Relaxed structures from a DFT study of these cases:
- the reaction O-H* + MoO2Cl2 → O-MoO2Cl* + HCl at a full inhibitor layer of bis(dimethylamino)dimethylsilane (bound by SiMe2(NMe2)2 + H* → SiC4H12N* + C2H7N; 2.1 per nm²), less one molecule per cell, on amorphous SiO2 with 4.1 OH per nm²
- MoO2Cl2 adsorbed on a full inhibitor layer of bis(dimethylamino)dimethylsilane (bound by SiMe2(NMe2)2 + H* → SiC4H12N* + C2H7N; 2.1 per nm²), less one molecule per cell, on amorphous SiO2 with 4.1 OH per nm²
- the reaction O-[C4H12NSi]* + MoO2Cl2 → O-MoOCl2(O[C4H12NSi])* at a full inhibitor layer of bis(dimethylamino)dimethylsilane (bound by SiMe2(NMe2)2 + H* → SiC4H12N* + C2H7N; 2.1 per nm²), less one molecule per cell, on amorphous SiO2 with 4.1 OH per nm²
- MoO2Cl2 adsorbed on a full inhibitor layer of bis(dimethylamino)dimethylsilane (bound by SiMe2(NMe2)2 + H* → SiC4H12N* + C2H7N; 2.1 per nm²) on amorphous SiO2 with 4.1 OH per nm²
- the reaction O-H* + MoO2Cl2 → O-MoO2Cl* + HCl at a full inhibitor layer of bis(dimethylamino)dimethylsilane (bound by SiMe2(NMe2)2 + H* → SiC4H12N* + C2H7N; 2.1 per nm²) on amorphous SiO2 with 4.1 OH per nm²
- the reaction O-[C4H12NSi]* + MoO2Cl2 → O-MoOCl2(O[C4H12NSi])* at a full inhibitor layer of bis(dimethylamino)dimethylsilane (bound by SiMe2(NMe2)2 + H* → SiC4H12N* + C2H7N; 2.1 per nm²) on amorphous SiO2 with 4.1 OH per nm²

They can include metastable forms and reference structures, such as a clean host or a free molecule. Learned potentials proposed many of the starting structures, and made any amorphous part.

A slab (C8Cl2H34MoN2O62Si31), relaxed in r2SCAN+rVV10 with the first 34 atoms held:
140
Lattice="12.0481 0 0 -0.1842 12.0409 0 0 0 27.5" pbc="T T F"
H 6.495 8.504 6
H 1.397 2.37 6.221
H 5.891 4.253 6.189
H 11.44 11.547 6.235
O 0.269 11.591 6.618
O 0.771 2.226 6.933
O 8.161 3.645 7.092
H 10.633 4.226 7.212
Si 6.606 3.958 7.436
Si 6.571 8.685 7.449
Si 0.771 0.764 7.654
O 7.192 10.182 7.743
H 2.94 4.14 7.884
Si 9.444 3.98 8.027
O 5.941 2.668 8.148
O 7.549 7.546 8.092
O 5.076 8.57 8.086
O 2.237 0.405 8.21
O 6.488 5.182 8.481
O 9.145 0.083 8.704
O 11.695 0.874 8.784
O 9.067 5.368 8.81
O 3.884 10.753 8.875
O 9.703 2.679 8.951
Si 7.654 6.183 8.968
Si 7.948 10.878 9
Si 3.326 0.06 9.347
Si 10.2 1.178 9.301
Si 4.285 9.267 9.312
O 8.806 9.659 9.647
O 2.968 8.441 9.835
O 6.863 11.426 10.101
O 5.329 9.28 10.562
O 2.308 11.819 10.685
Si 3.009 4.296 9.334
O 3.018 5.892 9.467
O 4.473 1.162 9.661
Si 5.365 2.514 9.667
O 4.376 3.74 9.991
O 1.794 3.61 10.166
O 7.304 6.465 10.515
Si 2.86 7.023 10.577
O 6.533 2.63 10.8
O 10.356 1.103 10.902
Si 9.192 9.47 11.212
O 1.426 6.795 11.298
O 10.681 10.004 11.445
O 11.731 3.271 11.591
O 4.143 7.036 11.583
Si 1.298 3.317 11.684
O 9.009 7.963 11.736
Si 7.102 11.49 11.708
O 9.044 3.165 11.812
Si 10.455 2.348 11.946
Si 4.981 8.403 11.919
O 7.977 0.856 12.005
Si 7.605 2.424 12.004
Si 7.672 7.069 11.961
Si 2.009 0.297 12.132
O 8.165 10.347 12.109
O 1.976 1.93 12.222
O 0.317 11.831 12.327
O 6.413 7.955 12.524
O 1.7 4.576 12.664
Si 11.459 10.575 12.735
O 5.869 11.348 12.747
Si 1.173 6.121 12.755
O 3.996 9.256 12.872
O 7.987 5.917 13.025
O 0.349 9.343 13.197
O 11.7 6.169 13.315
O 2.745 11.62 13.259
O 10.748 1.764 13.417
O 7.061 2.705 13.505
H 4.733 5.994 13.831
O 1.946 7.154 13.767
O 10.398 11.145 13.844
Si 3.365 10.287 13.956
H 5.055 4.305 14.21
Si 1.156 8.49 14.314
H 7.872 10.165 14.322
Si 10.288 0.609 14.44
Si 5.943 11.289 14.406
C 4.708 5.252 14.631
Si 8.513 5.773 14.556
O 8.725 0.874 14.723
O 9.198 4.335 14.783
O 9.682 6.881 14.831
Si 7.399 1.81 14.854
H 3.662 5.136 14.921
Si 11.26 6.572 14.853
O 2.274 9.504 14.879
O 7.113 10.295 14.898
O 6.194 0.745 15.003
O 4.54 10.718 14.953
O 0.024 7.924 15.323
H 1.884 3.584 15.447
H 8.724 3.767 15.429
O 7.309 6.061 15.577
O 11.159 0.783 15.797
H 0.516 2.593 15.935
O 11.672 5.399 15.854
Si 5.764 5.794 16.049
O 7.565 2.762 16.129
H 5.078 8.143 16.161
H 11.31 0.006 16.337
C 1.295 3.258 16.311
H 4.266 3.303 16.456
H 6.84 3.456 16.494
H 2.347 6.337 16.734
C 5.216 7.344 16.895
H 1.939 2.692 16.978
H 10.273 3.085 17.14
Si 0.541 4.769 17.057
N 5.908 4.419 17.161
C 4.721 3.589 17.403
H 9.746 5.408 17.447
H 4.284 7.232 17.45
C 1.733 6.074 17.601
H 5.987 7.684 17.591
H 5.017 2.676 17.926
H 1.221 6.978 17.931
H 3.973 4.1 18.017
C 10.713 3.117 18.14
H 11.432 2.306 18.234
H 7.457 5.375 18.216
N 11.386 4.421 18.376
C 6.604 4.729 18.419
C 10.338 5.481 18.362
H 2.393 5.75 18.406
H 10.798 6.467 18.42
H 9.923 2.987 18.88
H 6.972 3.807 18.876
H 5.946 5.233 19.134
H 9.69 5.348 19.227
Cl 1.672 2.942 19.658
O 0.28 6.135 20.339
Mo 0.166 4.472 20.601
O 10.621 4.055 20.972
Cl 1.2 4.227 22.626

A slab (C8H34N2O60Si31), relaxed in r2SCAN+rVV10 with the first 34 atoms held:
135
Lattice="12.0481 0 0 -0.1842 12.0409 0 0 0 27.5" pbc="T T F"
H 6.495 8.504 6
H 1.397 2.37 6.221
H 5.891 4.253 6.189
H 11.44 11.547 6.235
O 0.269 11.591 6.618
O 0.771 2.226 6.933
O 8.161 3.645 7.092
H 10.633 4.226 7.212
Si 6.606 3.958 7.436
Si 6.571 8.685 7.449
Si 0.771 0.764 7.654
O 7.192 10.182 7.743
H 2.94 4.14 7.884
Si 9.444 3.98 8.027
O 5.941 2.668 8.148
O 7.549 7.546 8.092
O 5.076 8.57 8.086
O 2.237 0.405 8.21
O 6.488 5.182 8.481
O 9.145 0.083 8.704
O 11.695 0.874 8.784
O 9.067 5.368 8.81
O 3.884 10.753 8.875
O 9.703 2.679 8.951
Si 7.654 6.183 8.968
Si 7.948 10.878 9
Si 3.326 0.06 9.347
Si 10.2 1.178 9.301
Si 4.285 9.267 9.312
O 8.806 9.659 9.647
O 2.968 8.441 9.835
O 6.863 11.426 10.101
O 5.329 9.28 10.562
O 2.308 11.819 10.685
Si 3.008 4.295 9.334
O 3.019 5.892 9.465
O 4.473 1.161 9.661
Si 5.364 2.514 9.667
O 4.375 3.739 9.991
O 1.793 3.61 10.166
O 7.305 6.466 10.515
Si 2.859 7.022 10.576
O 6.534 2.627 10.798
O 10.348 1.098 10.902
Si 9.189 9.472 11.213
O 1.424 6.795 11.294
O 10.675 10.013 11.451
O 11.729 3.262 11.588
O 4.143 7.035 11.581
Si 1.296 3.318 11.684
O 9.009 7.965 11.738
Si 7.097 11.49 11.708
O 9.041 3.161 11.811
Si 10.452 2.342 11.947
Si 4.981 8.401 11.919
O 7.966 0.856 12.023
Si 7.601 2.426 12.007
Si 7.674 7.067 11.962
Si 2.007 0.3 12.13
O 8.161 10.348 12.11
O 1.979 1.932 12.222
O 0.314 11.839 12.326
O 6.412 7.95 12.526
O 1.693 4.578 12.661
Si 11.453 10.585 12.739
O 5.858 11.34 12.739
Si 1.166 6.123 12.752
O 3.994 9.253 12.873
O 7.996 5.913 13.021
O 0.344 9.356 13.204
O 11.692 6.18 13.305
O 2.737 11.618 13.262
O 10.743 1.756 13.416
O 7.049 2.721 13.502
H 4.753 5.914 13.753
O 1.942 7.16 13.759
O 10.405 11.16 13.856
Si 3.36 10.284 13.955
H 5.038 4.241 14.223
Si 1.149 8.489 14.314
H 7.867 10.167 14.321
Si 5.935 11.295 14.397
Si 10.277 0.619 14.46
C 4.702 5.215 14.59
Si 8.519 5.757 14.553
O 8.725 0.923 14.754
O 9.197 4.308 14.752
O 9.684 6.862 14.844
Si 7.38 1.832 14.854
H 3.649 5.135 14.868
Si 11.267 6.556 14.858
O 2.267 9.506 14.881
O 7.109 10.309 14.897
O 6.185 0.753 14.983
O 4.535 10.722 14.951
O 0.018 7.922 15.322
H 8.795 3.778 15.466
O 7.306 6.034 15.568
O 11.715 5.377 15.827
O 11.08 0.752 15.864
H 1.918 3.426 15.894
Si 5.742 5.812 15.998
H 5.215 8.2 15.977
H 11.739 0.086 16.062
O 7.506 2.769 16.147
H 0.457 2.526 16.264
H 4.161 3.408 16.523
H 6.799 3.453 16.479
C 1.192 3.214 16.683
C 5.186 7.415 16.737
H 2.381 6.163 17.003
H 4.175 7.379 17.144
N 5.842 4.494 17.174
Si 0.377 4.794 17.2
H 1.709 2.713 17.504
C 4.646 3.698 17.453
H 5.865 7.726 17.535
H 10.777 2.57 17.771
H 9.41 3.688 17.77
C 1.593 6.088 17.757
H 1.138 7.076 17.838
H 4.931 2.784 17.983
H 3.92 4.239 18.073
H 7.441 5.422 18.181
C 10.327 3.406 18.306
N 11.259 4.516 18.428
C 6.566 4.813 18.409
H 9.812 6.076 18.535
H 2.06 5.842 18.713
H 6.91 3.89 18.886
H 5.934 5.356 19.122
C 10.653 5.648 19.104
H 10.03 3.052 19.301
H 11.385 6.439 19.269
H 10.266 5.341 20.083

A slab (C8Cl2H34MoN2O62Si31), relaxed in r2SCAN+rVV10 with the first 34 atoms held:
140
Lattice="12.0481 0 0 -0.1842 12.0409 0 0 0 27.5" pbc="T T F"
H 6.495 8.504 6
H 1.397 2.37 6.221
H 5.891 4.253 6.189
H 11.44 11.547 6.235
O 0.269 11.591 6.618
O 0.771 2.226 6.933
O 8.161 3.645 7.092
H 10.633 4.226 7.212
Si 6.606 3.958 7.436
Si 6.571 8.685 7.449
Si 0.771 0.764 7.654
O 7.192 10.182 7.743
H 2.94 4.14 7.884
Si 9.444 3.98 8.027
O 5.941 2.668 8.148
O 7.549 7.546 8.092
O 5.076 8.57 8.086
O 2.237 0.405 8.21
O 6.488 5.182 8.481
O 9.145 0.083 8.704
O 11.695 0.874 8.784
O 9.067 5.368 8.81
O 3.884 10.753 8.875
O 9.703 2.679 8.951
Si 7.654 6.183 8.968
Si 7.948 10.878 9
Si 3.326 0.06 9.347
Si 10.2 1.178 9.301
Si 4.285 9.267 9.312
O 8.806 9.659 9.647
O 2.968 8.441 9.835
O 6.863 11.426 10.101
O 5.329 9.28 10.562
O 2.308 11.819 10.685
Si 3.01 4.308 9.332
O 3.002 5.901 9.483
O 4.468 1.166 9.658
Si 5.357 2.518 9.659
O 4.379 3.751 9.986
O 1.799 3.615 10.158
O 7.325 6.463 10.52
Si 2.842 7.032 10.595
O 6.547 2.629 10.764
O 10.345 1.088 10.904
Si 9.189 9.496 11.22
O 1.402 6.804 11.317
O 10.658 10.07 11.477
O 11.745 3.271 11.563
O 4.127 7.042 11.599
Si 1.317 3.331 11.681
O 9.02 7.985 11.745
Si 7.088 11.507 11.706
O 9.055 3.184 11.755
Si 10.462 2.357 11.906
Si 4.984 8.401 11.928
Si 7.607 2.456 11.974
Si 7.695 7.071 11.963
Si 2.013 0.315 12.131
O 7.948 0.879 12.054
O 8.148 10.362 12.108
O 2.005 1.95 12.213
O 0.301 11.909 12.329
O 6.419 7.93 12.524
O 1.701 4.594 12.661
O 5.833 11.339 12.704
Si 1.16 6.134 12.785
Si 11.41 10.685 12.769
O 4.01 9.258 12.89
O 8.065 5.906 13.007
O 0.288 9.453 13.26
O 2.739 11.621 13.251
O 10.698 1.891 13.429
O 7.065 2.851 13.443
O 11.706 6.097 13.418
O 1.896 7.222 13.762
O 10.331 11.312 13.829
Si 3.374 10.303 13.964
H 10.01 3.918 14.158
Si 1.118 8.562 14.328
H 7.896 10.275 14.276
H 5.035 4.452 14.39
Si 5.935 11.35 14.365
Si 10.241 0.747 14.5
Si 8.572 5.672 14.526
O 9.271 4.19 14.715
O 6.157 0.839 14.845
O 8.707 1.14 14.838
Si 7.305 1.971 14.812
O 9.697 6.775 14.924
O 2.276 9.533 14.884
O 7.157 10.43 14.872
O 4.556 10.756 14.944
Si 11.3 6.569 14.959
H 3.719 5.207 15.285
O -0.019 7.986 15.328
C 4.663 4.67 15.395
H 5.081 7.787 15.367
O 7.367 5.736 15.541
O 11.155 0.786 15.822
H 4.463 3.716 15.885
O 11.769 5.469 16.024
O 7.083 2.951 16.07
H 9.553 3.673 16.315
Si 5.915 5.707 16.29
H 2.472 6.688 16.418
C 5.386 7.485 16.375
H 10.874 1.381 16.529
H 1.987 3.559 16.688
H 6.203 8.149 16.664
H 4.535 7.672 17.03
C 1.913 6.719 17.356
Cl 9.712 3.199 17.546
Si 0.593 5.409 17.458
H 1.509 7.726 17.469
H 0.593 2.927 17.553
C 1.342 3.719 17.557
O 7.24 0.895 17.855
Mo 6.673 2.483 17.894
N 6.288 5.052 17.919
H 8.31 5.697 17.915
O 4.997 2.349 17.965
H 11.196 7.67 18.072
H 2.621 6.562 18.173
H 4.229 4.761 18.326
H 1.961 3.592 18.448
C 7.407 5.826 18.51
H 7.165 6.894 18.562
C 5.101 5.22 18.792
N 11.626 5.737 18.79
H 4.901 6.28 18.981
C 11.04 7.052 18.959
H 9.958 6.983 19.125
H 7.602 5.468 19.52
H 11.824 3.88 19.746
H 5.275 4.727 19.75
H 11.471 7.584 19.818
C 11.376 4.859 19.911
Cl 7.34 2.962 20.064
H 10.299 4.709 20.067
H 11.793 5.271 20.84

A slab (C8ClH33MoN2O62Si31), relaxed in r2SCAN+rVV10 with the first 34 atoms held:
138
Lattice="12.0481 0 0 -0.1842 12.0409 0 0 0 27.5" pbc="T T F"
H 6.495 8.504 6
H 1.397 2.37 6.221
H 5.891 4.253 6.189
H 11.44 11.547 6.235
O 0.269 11.591 6.618
O 0.771 2.226 6.933
O 8.161 3.645 7.092
H 10.633 4.226 7.212
Si 6.606 3.958 7.436
Si 6.571 8.685 7.449
Si 0.771 0.764 7.654
O 7.192 10.182 7.743
H 2.94 4.14 7.884
Si 9.444 3.98 8.027
O 5.941 2.668 8.148
O 7.549 7.546 8.092
O 5.076 8.57 8.086
O 2.237 0.405 8.21
O 6.488 5.182 8.481
O 9.145 0.083 8.704
O 11.695 0.874 8.784
O 9.067 5.368 8.81
O 3.884 10.753 8.875
O 9.703 2.679 8.951
Si 7.654 6.183 8.968
Si 7.948 10.878 9
Si 3.326 0.06 9.347
Si 10.2 1.178 9.301
Si 4.285 9.267 9.312
O 8.806 9.659 9.647
O 2.968 8.441 9.835
O 6.863 11.426 10.101
O 5.329 9.28 10.562
O 2.308 11.819 10.685
Si 3.014 4.301 9.331
O 3.021 5.896 9.466
O 4.471 1.163 9.659
Si 5.361 2.515 9.663
O 4.381 3.745 9.989
O 1.803 3.611 10.161
O 7.3 6.475 10.508
Si 2.859 7.024 10.578
O 6.534 2.625 10.787
O 10.339 1.092 10.904
Si 9.18 9.478 11.219
O 1.417 6.798 11.287
O 11.732 3.271 11.55
O 10.659 10.027 11.481
O 4.137 7.035 11.589
Si 1.298 3.319 11.675
O 9.004 7.97 11.746
Si 7.084 11.5 11.707
O 9.044 3.17 11.752
Si 10.454 2.361 11.919
Si 4.986 8.396 11.926
Si 7.605 2.452 11.991
Si 7.678 7.054 11.958
Si 1.999 0.295 12.132
O 7.933 0.871 12.07
O 8.148 10.357 12.108
O 1.972 1.931 12.217
O 0.299 11.85 12.333
O 6.417 7.929 12.531
O 1.678 4.583 12.657
Si 1.152 6.129 12.743
O 5.829 11.321 12.707
Si 11.413 10.626 12.774
O 4.006 9.244 12.894
O 8.034 5.861 12.964
O 11.674 6.172 13.302
O 0.279 9.393 13.282
O 2.722 11.599 13.256
O 10.744 1.821 13.405
O 7.092 2.838 13.481
O 1.909 7.176 13.752
O 10.341 11.235 13.856
Si 3.364 10.283 13.966
H 7.848 10.205 14.247
Si 1.126 8.5 14.335
Si 5.929 11.337 14.366
Si 10.276 0.706 14.466
Si 8.541 5.625 14.484
O 9.269 4.174 14.598
H 4.151 5.34 14.684
O 8.743 1.062 14.827
Si 7.371 1.93 14.821
O 6.189 0.826 14.852
Si 11.249 6.538 14.853
O 9.652 6.765 14.876
O 2.272 9.493 14.888
O 7.143 10.403 14.872
O 4.54 10.76 14.945
H 4.969 3.811 15.014
H 10.059 4.145 15.155
O -0.003 7.889 15.338
O 7.285 5.771 15.446
C 4.594 4.725 15.473
H 5.241 7.911 15.589
O 11.203 0.873 15.786
O 11.645 5.309 15.815
H 1.813 3.301 15.931
O 7.198 2.851 16.147
H 3.801 4.448 16.167
Si 5.918 5.701 16.318
H 11.275 0.125 16.381
H 2.386 6.401 16.435
C 5.374 7.458 16.576
H 0.495 2.51 16.769
C 1.256 3.284 16.872
H 4.425 7.548 17.107
H 6.12 8.063 17.094
Si 0.51 4.944 17.172
C 1.789 6.289 17.343
H 1.343 7.259 17.569
H 1.954 2.989 17.658
H 8.521 5.061 17.661
O 6.665 0.743 17.797
Mo 6.411 2.412 17.83
O 4.736 2.592 17.859
N 6.411 4.964 17.89
H 2.467 6.04 18.163
H 7.784 6.586 18.197
C 7.737 5.493 18.284
H 11.066 6.981 18.34
N 11.521 4.934 18.535
H 4.426 5.033 18.617
C 5.423 5.342 18.929
H 11.678 2.89 18.977
C 11.078 6.196 19.099
H 5.427 6.422 19.11
H 7.931 5.224 19.322
C 11.337 3.816 19.438
H 10.06 6.105 19.491
H 10.278 3.693 19.693
Cl 7.366 2.734 19.906
H 5.66 4.834 19.864
H 11.719 6.533 19.927
H 11.891 3.952 20.378

A slab (C8H34N2O60Si31), relaxed in r2SCAN+rVV10 with the first 34 atoms held:
135
Lattice="12.0481 0 0 -0.1842 12.0409 0 0 0 27.5" pbc="T T F"
H 6.495 8.504 6
H 1.397 2.37 6.221
H 5.891 4.253 6.189
H 11.44 11.547 6.235
O 0.269 11.591 6.618
O 0.771 2.226 6.933
O 8.161 3.645 7.092
H 10.633 4.226 7.212
Si 6.606 3.958 7.436
Si 6.571 8.685 7.449
Si 0.771 0.764 7.654
O 7.192 10.182 7.743
H 2.94 4.14 7.884
Si 9.444 3.98 8.027
O 5.941 2.668 8.148
O 7.549 7.546 8.092
O 5.076 8.57 8.086
O 2.237 0.405 8.21
O 6.488 5.182 8.481
O 9.145 0.083 8.704
O 11.695 0.874 8.784
O 9.067 5.368 8.81
O 3.884 10.753 8.875
O 9.703 2.679 8.951
Si 7.654 6.183 8.968
Si 7.948 10.878 9
Si 3.326 0.06 9.347
Si 10.2 1.178 9.301
Si 4.285 9.267 9.312
O 8.806 9.659 9.647
O 2.968 8.441 9.835
O 6.863 11.426 10.101
O 5.329 9.28 10.562
O 2.308 11.819 10.685
Si 3.012 4.292 9.328
O 3.019 5.888 9.457
O 4.47 1.163 9.657
Si 5.36 2.514 9.662
O 4.377 3.743 9.99
O 1.798 3.592 10.147
O 7.312 6.455 10.521
Si 2.858 7.02 10.563
O 6.529 2.626 10.785
O 10.348 1.091 10.901
Si 9.175 9.481 11.226
O 1.406 6.802 11.255
O 11.72 3.278 11.545
O 10.651 10.018 11.525
O 4.132 7.032 11.578
O 9.034 3.174 11.746
Si 1.287 3.308 11.659
O 8.999 7.967 11.747
Si 7.084 11.503 11.708
Si 10.443 2.36 11.915
Si 4.974 8.397 11.918
O 7.951 0.87 12.039
Si 7.6 2.443 11.988
Si 7.669 7.065 11.966
Si 1.994 0.279 12.136
O 8.137 10.354 12.109
O 1.945 1.917 12.214
O 0.312 11.799 12.356
O 6.403 7.939 12.521
O 1.681 4.581 12.626
Si 1.157 6.127 12.707
O 5.832 11.361 12.722
Si 11.403 10.604 12.829
O 3.998 9.248 12.88
O 7.978 5.917 13.042
O 11.68 6.171 13.271
O 2.729 11.597 13.263
O 10.739 1.824 13.399
O 0.217 9.344 13.37
O 7.068 2.802 13.475
H 5.116 5.499 13.587
O 1.924 7.163 13.716
O 10.365 11.249 13.914
Si 3.364 10.273 13.967
Si 1.135 8.455 14.364
H 7.97 10.429 14.441
Si 5.927 11.352 14.382
Si 10.283 0.725 14.502
H 4.825 4.03 14.504
O 9.278 4.135 14.506
C 4.761 5.119 14.548
Si 8.561 5.597 14.516
H 3.712 5.408 14.636
O 8.717 1.007 14.772
Si 7.368 1.917 14.835
Si 11.294 6.455 14.846
O 6.178 0.822 14.925
H 10.149 4.081 14.918
O 9.701 6.699 14.931
O 2.28 9.467 14.886
O 7.12 10.393 14.89
O 4.541 10.748 14.945
H 1.059 2.505 15.001
H 2.354 3.702 15.114
H 5.854 8.149 15.058
O 0.086 7.746 15.399
O 7.38 5.571 15.605
C 1.646 3.111 15.696
O 11.659 5.121 15.681
O 11.158 0.873 15.839
Si 5.75 5.864 15.927
C 5.562 7.7 16.009
H 7.469 3.75 16.108
O 7.282 2.802 16.171
H 4.525 7.981 16.21
H 11.142 1.734 16.326
H 2.224 2.425 16.319
H 4.431 3.417 16.644
Si 0.528 4.193 16.695
H 6.19 8.169 16.767
H 9.771 4.477 17.264
N 5.342 5.143 17.424
H 2.259 5.822 17.368
N 11.405 3.154 17.481
C 4.772 3.82 17.595
C 1.414 5.334 17.862
H 5.503 3.115 18.007
C 10.157 3.745 17.973
H 0.829 1.775 18.112
H 9.398 2.967 18.093
H 0.744 6.114 18.231
H 3.915 3.861 18.28
C 11.963 2.238 18.484
H 6.275 6.672 18.528
H 11.249 1.436 18.689
H 1.812 4.795 18.724
C 5.853 5.677 18.671
H 10.294 4.245 18.942
H 6.637 5.034 19.096
H 0.135 2.75 19.43
H 5.052 5.756 19.418
